Relaxed structures from a DFT study of interstitial H in amorphous InGaZnO4

They can include metastable forms and reference structures, such as a clean host or a free molecule. Learned potentials proposed many of the starting structures, and made any amorphous part.

A periodic cell (Ga24HIn24O96Zn24, charge -1), relaxed in HSE06:
169
Lattice="12.9342 0 0 0 12.9342 0 0 0 12.9342" pbc="T T T"
O 1.086 1.338 0.004
O 8.588 10.782 0.029
O 0.407 11.205 0.098
O 12.023 3.178 0.168
O 1.97 4.362 0.211
In 10.485 11.638 0.23
O 11.647 8.471 0.308
In 7.799 8.838 0.271
O 5.39 11.267 0.356
In 10.173 4.031 0.591
O 8.239 5.237 0.825
O 8.775 2.491 0.908
Zn 3.81 3.77 0.863
O 10.888 5.99 0.95
O 1.033 6.905 0.929
Zn 7.079 3.66 1.119
O 2.711 9.569 1.123
Zn 7.15 11.536 1.173
O 10.956 0.285 1.423
Zn 2.177 1.315 1.591
Zn 12.114 1.877 1.6
O 4.628 7.55 1.631
Ga 1.573 10.963 1.563
In 4.689 9.86 1.726
O 2.745 12.392 1.795
O 9.078 8.103 1.875
Ga 10.791 8.829 1.902
Zn 12.482 6.295 2.02
In 2.536 7.645 2.019
O 6.738 9.604 1.972
Ga 8.816 6.301 2.199
O 10.541 10.6 2.287
O 7.858 12.82 2.268
O 5.647 3.983 2.401
O 3.063 2.817 2.532
In 9.351 1.292 2.668
O 10.708 2.962 2.671
O 0.447 0.981 2.789
Zn 11.968 12.244 2.925
In 5.256 5.946 3.004
O 0.449 10.871 3.004
O 5.21 0.54 3.139
O 11.819 7.915 3.148
O 3.098 5.917 3.233
Zn 4.916 2.457 3.339
O 0.033 4.904 3.26
O 7.224 6.601 3.268
Ga 3.717 12.435 3.351
Zn 7.411 8.658 3.532
In 1.918 4.183 3.609
O 4.157 10.664 3.636
O 9.703 5.762 3.73
O 2.261 8.666 3.761
Ga 6.884 12.925 3.879
O 10.432 12.904 4.124
In 11.269 4.198 4.249
O 7.823 1.541 4.256
In 0.321 9.208 4.318
In 9.672 10.909 4.405
Ga 0.991 1.068 4.519
O 7.513 11.239 4.492
O 2.775 0.402 4.689
O 9.034 8.825 4.704
In 10.637 7.45 4.887
O 1.072 2.828 4.977
Zn 7.876 5.645 4.957
Zn 2.365 6.738 5.073
Ga 3.3 9.625 5.059
O 5.461 5.968 5.2
O 6.258 8.84 5.186
O 11.499 9.799 5.214
O 5.114 2.798 5.325
O 0.536 7.3 5.336
O 12.846 0.121 5.645
O 2.814 4.782 5.703
O 11.023 2.826 5.837
Ga 6.253 10.805 5.83
O 5.939 12.818 5.756
O 8.107 4.005 5.915
O 11.083 5.592 5.904
O 3.548 7.974 5.932
Ga 4.632 4.508 5.97
O 1.65 10.089 6.008
In 7.158 2.13 6.105
In 10.804 0.672 6.153
In 4.18 0.901 6.229
Ga 5.29 7.625 6.187
O 4.442 10.525 6.269
Zn 7.989 8.562 6.379
O 10.016 11.528 6.482
O 8.006 6.655 6.647
Zn 0.992 11.891 6.633
Ga 9.672 3.629 6.833
In 1.534 3.432 6.886
In 12.632 6.481 6.997
O 9 1.821 7.137
O 10.855 8.001 7.059
Ga 11.148 9.968 7.058
O 7.332 10.151 7.282
O 2.796 12.506 7.415
O 3.329 2.415 7.532
O 5.381 4.627 7.672
Ga 1.231 9.376 7.737
O 5.902 1.663 7.885
O 0.621 4.903 7.927
Zn 9.643 6.676 7.927
O 12.763 10.674 7.879
Ga 3.762 10.992 7.919
Zn 8.722 11.342 7.94
O 0.721 1.845 7.972
O 5.649 7.75 8.015
O 0.653 7.78 8.28
O 11.033 0.527 8.421
O 9.744 4.694 8.387
Ga 4.841 3.059 8.456
In 6.894 6.123 8.479
Zn 2.226 0.938 8.693
O 2.678 9.792 8.779
O 10.252 10.261 8.763
O 5.291 11.284 8.796
Zn 6.095 0.079 9.009
Zn 9.17 1.262 8.972
O 8.347 7.656 9.075
O 8.022 12.666 9.107
Ga 12.36 1.59 9.208
In 6.354 9.433 9.185
In 11.516 11.68 9.681
Zn 0.43 4.436 9.767
O 11.802 3.205 9.855
O 0.125 0.065 10.142
Ga 10.1 3.946 10.092
Zn 0.086 7.491 10.079
O 4.469 3.276 10.195
O 7.008 5.237 10.306
In 9.576 8.891 10.273
O 2.939 0.705 10.399
O 9.171 2.413 10.488
O 11.171 7.487 10.498
O 7.84 10.139 10.454
O 1.478 3.089 10.743
O 4.944 9.515 10.846
In 2.892 9.153 10.896
O 0.586 5.88 11.025
O 5.693 12.766 10.999
Ga 3.136 2.378 11.086
O 0.874 8.978 11.051
In 7.952 12.136 11.232
O 10.339 12.765 11.248
H 10.306 0.798 11.255
Zn 5.771 4.21 11.322
O 11.172 10.425 11.418
Ga 4.763 11.265 11.535
O 9.975 5.056 11.552
O 2.928 11.156 11.592
In 1.506 12.657 11.673
Zn 7.958 6.103 11.758
O 3.195 7.238 11.95
O 9.107 7.721 12.024
Zn 8.213 1.734 12.105
Ga 10.763 6.843 12.202
Ga 12.639 9.641 12.239
Zn 5.443 1.218 12.286
O 6.55 2.764 12.383
Ga 0.755 3.119 12.442
Ga 1.755 6.051 12.389
O 6.507 7.468 12.362
Ga 4.855 6.901 12.749
O 3.793 2.056 12.783
O 4.867 5.088 12.836
